Relaxed structures: Fm-3m Al(100) on P21/c TaON(11-1)

10 cells of Al(100) on 2 of TaON(11-1), with [01-3] along [101]; the film is strained by +4.5% and +0.4% in the plane and −2.4% along its normal. The learned potential PET-MAD placed the film on the substrate, for up to three pairs of terminations. DFT then relaxed up to 6 Å on each side of the interface, with the rest of the substrate held and the rest of the film rigid, and the same atoms of each slab alone.

The interface (Al60N48O48Ta48), relaxed in r2SCAN+rVV10:
204
Lattice="6.5438 0 0 -0.3362 12.6887 0 0 0 43.2" pbc="T T F"
O 4.089 2.143 7.14
O 0.649 8.487 7.14
N 1.186 1.317 7.437
N 4.29 7.661 7.437
N 5.754 4.385 7.482
N 2.314 10.729 7.482
O 5.665 0.135 7.896
Ta 5.869 2.36 7.906
O 2.225 6.479 7.896
Ta 2.429 8.705 7.906
Ta 4.271 5.789 8.15
Ta 0.831 12.133 8.15
O 2.901 4.214 8.188
O 6.005 10.558 8.188
Ta 2.66 2.187 8.485
Ta 0.931 5.063 8.453
Ta 5.764 8.532 8.485
Ta 4.035 11.407 8.453
N 3.007 0.143 8.919
N 6.111 6.487 8.919
N 0.81 3.153 9.156
N 3.914 9.498 9.156
O 4.774 2.341 9.505
O 1.334 8.686 9.505
O 3.967 6.031 10.081
O 0.528 12.375 10.081
N 1.282 5.365 10.47
N 4.386 11.709 10.47
N 2.562 2.02 10.655
N 5.666 8.365 10.655
Ta 5.969 6.264 10.96
Ta 2.529 12.609 10.96
Ta 1.175 3.397 11.201
O 5.7 4.272 11.17
Ta 4.279 9.741 11.201
O 2.26 10.617 11.17
Ta 4.399 2.723 11.427
Ta 0.959 9.067 11.427
O 6.407 1.862 11.512
O 2.967 8.206 11.512
Ta 2.67 6.247 11.7
Ta 5.774 12.591 11.7
N 3.019 4.136 11.956
N 6.123 10.48 11.956
N 4.255 0.787 12.183
N 0.815 7.132 12.183
O 1.554 0.071 12.514
O 4.658 6.415 12.514
O 0.877 3.72 13.187
O 3.981 10.065 13.187
N 4.733 3.007 13.521
N 1.293 9.351 13.521
N 2.523 6.002 13.752
N 5.626 12.346 13.752
Ta 2.867 3.895 14.008
Ta 5.971 10.239 14.008
O 2.597 1.918 14.239
O 5.701 8.262 14.239
Ta 4.587 1.079 14.282
Ta 1.147 7.424 14.282
Ta 1.284 0.358 14.484
O 6.378 5.863 14.527
Ta 4.388 6.702 14.484
O 2.938 12.207 14.527
Ta 6.108 3.886 14.758
Ta 2.668 10.23 14.758
N 6.453 1.779 15.015
N 3.013 8.124 15.015
N 4.243 4.774 15.245
N 0.803 11.119 15.245
O 1.554 4.061 15.579
O 4.658 10.405 15.579
O 4.317 1.366 16.252
O 0.877 7.71 16.252
N 1.629 0.652 16.586
N 4.733 6.997 16.586
N 5.963 3.648 16.816
N 2.523 9.992 16.816
Ta 6.307 1.541 17.073
Ta 2.867 7.885 17.073
Ta 4.587 5.069 17.347
O 2.597 5.908 17.304
Ta 1.147 11.414 17.347
O 5.701 12.252 17.304
Ta 1.284 4.348 17.549
Ta 4.388 10.692 17.549
O 3.274 3.509 17.592
O -0.166 9.853 17.592
Ta 3.004 1.532 17.823
Ta 6.108 7.876 17.823
N -0.091 5.769 18.08
N 3.013 12.114 18.08
N 1.139 2.42 18.31
N 4.243 8.765 18.31
O 4.994 1.707 18.644
O 1.554 8.051 18.644
O 4.317 5.356 19.317
O 0.877 11.701 19.317
N 4.737 10.981 19.641
N 1.628 4.639 19.661
N 2.859 1.298 19.875
N 5.961 7.637 19.885
Ta 2.873 11.869 20.13
Ta 6.304 5.534 20.15
Ta 1.483 2.711 20.405
O 6.043 3.554 20.408
Ta 4.592 9.059 20.413
O 2.601 9.907 20.379
O 0.16 1.157 20.631
Ta 4.724 1.974 20.61
Ta 1.277 8.338 20.621
O 3.269 7.499 20.654
Ta 2.994 5.534 20.898
Ta 6.096 11.871 20.87
N 3.355 3.408 21.162
N -0.09 9.768 21.157
N 4.575 0.06 21.375
N 1.139 6.411 21.403
O 4.967 5.692 21.71
O 1.545 12.094 21.687
O 1.227 2.908 22.41
O 4.332 9.341 22.378
N 5.078 2.21 22.725
N 1.639 8.631 22.689
N 5.986 11.659 22.927
N 2.822 5.266 22.966
Ta 3.2 3.154 23.174
Ta -0.213 9.51 23.226
O 6.03 7.511 23.419
Ta 4.958 0.307 23.54
O 2.931 1.209 23.526
Ta 1.479 6.724 23.537
Ta 1.291 12.329 23.621
O 0.127 5.133 23.699
Ta 4.667 5.987 23.676
O 3.274 11.487 23.657
Ta 6.367 3.209 23.875
Ta 3.002 9.478 23.925
N 3.381 7.43 24.291
N 4.524 4.028 24.494
N 1.177 10.515 24.476
N 0.248 0.947 24.59
O 5.002 9.632 24.721
O 1.789 3.322 24.876
Al 0.967 2.07 26.082
Al 1.987 4.724 26.13
Al 3.35 7.159 26.182
Al 5.741 12.488 26.21
Al 3.574 0.684 26.259
Al 4.851 3.353 26.271
Al 0.825 8.269 26.316
Al 1.9 10.88 26.251
Al 5.972 6.018 26.366
Al 4.526 9.883 26.392
Al 1.522 0.22 28.11
Al 2.795 2.736 28.084
Al 0.216 4.02 28.13
Al 4.016 5.256 28.13
Al 0.014 10.363 28.118
Al 5.47 1.485 28.225
Al 5.244 7.881 28.161
Al 2.629 9.047 28.226
Al 1.419 6.551 28.286
Al 3.827 11.659 28.272
Al 3.476 0.881 30.115
Al 0.866 2.109 30.097
Al 4.737 3.404 30.096
Al 2.105 4.624 30.12
Al 5.981 5.911 30.098
Al 3.35 7.192 30.143
Al 0.655 8.465 30.123
Al 4.58 9.729 30.137
Al 1.9 11.005 30.113
Al 5.816 12.268 30.104
Al 1.554 0.215 32.065
Al 5.447 1.484 32.065
Al 2.796 2.753 32.065
Al 0.144 4.021 32.065
Al 4.037 5.29 32.065
Al 1.386 6.559 32.065
Al 5.279 7.828 32.065
Al 2.627 9.097 32.065
Al -0.024 10.366 32.065
Al 3.869 11.635 32.065
Al 3.501 0.848 34.036
Al 0.85 2.117 34.036
Al 4.742 3.386 34.036
Al 2.091 4.655 34.036
Al 5.984 5.924 34.036
Al 3.333 7.192 34.036
Al 0.682 8.461 34.036
Al 4.574 9.73 34.036
Al 1.923 10.999 34.036
Al 5.816 12.268 34.036
Al 1.555 0.213 36.028
Al 5.447 1.482 36.028
Al 2.796 2.751 36.028
Al 0.145 4.019 36.028
Al 4.038 5.288 36.028
Al 1.387 6.557 36.028
Al 5.279 7.826 36.028
Al 2.628 9.095 36.028
Al -0.023 10.364 36.028
Al 3.87 11.633 36.028

The strained slab of Fm-3m Al(100) alone (Al60), relaxed in r2SCAN+rVV10:
60
Lattice="6.5438 0 0 -0.3362 12.6887 0 0 0 23.04" pbc="T T F"
Al 3.531 0.85 6.568
Al 0.88 2.119 6.568
Al 4.773 3.387 6.568
Al 2.122 4.656 6.568
Al 6.014 5.925 6.568
Al 3.363 7.194 6.568
Al 0.712 8.463 6.568
Al 4.605 9.732 6.568
Al 1.953 11.001 6.568
Al 5.846 12.269 6.568
Al 1.584 0.215 8.56
Al 5.477 1.484 8.56
Al 2.826 2.753 8.56
Al 0.174 4.022 8.56
Al 4.067 5.291 8.56
Al 1.416 6.56 8.56
Al 5.309 7.829 8.56
Al 2.657 9.097 8.56
Al 0.006 10.366 8.56
Al 3.899 11.635 8.56
Al 3.529 0.85 10.528
Al 0.878 2.119 10.528
Al 4.771 3.388 10.528
Al 2.12 4.657 10.528
Al 6.012 5.925 10.528
Al 3.361 7.194 10.528
Al 0.71 8.463 10.528
Al 4.603 9.732 10.528
Al 1.951 11.001 10.528
Al 5.844 12.27 10.528
Al 1.583 0.217 12.51
Al 5.475 1.486 12.51
Al 2.824 2.755 12.51
Al 0.173 4.024 12.51
Al 4.066 5.292 12.51
Al 1.415 6.561 12.51
Al 5.307 7.83 12.51
Al 2.656 9.099 12.51
Al 0.005 10.368 12.51
Al 3.898 11.637 12.51
Al 3.53 0.85 14.481
Al 0.878 2.119 14.481
Al 4.771 3.388 14.481
Al 2.12 4.657 14.481
Al 6.013 5.926 14.481
Al 3.361 7.195 14.481
Al 0.71 8.463 14.481
Al 4.603 9.732 14.481
Al 1.952 11.001 14.481
Al 5.845 12.27 14.481
Al 1.583 0.215 16.472
Al 5.476 1.484 16.472
Al 2.825 2.753 16.472
Al 0.174 4.021 16.472
Al 4.066 5.29 16.472
Al 1.415 6.559 16.472
Al 5.308 7.828 16.472
Al 2.657 9.097 16.472
Al 0.006 10.366 16.472
Al 3.898 11.635 16.472
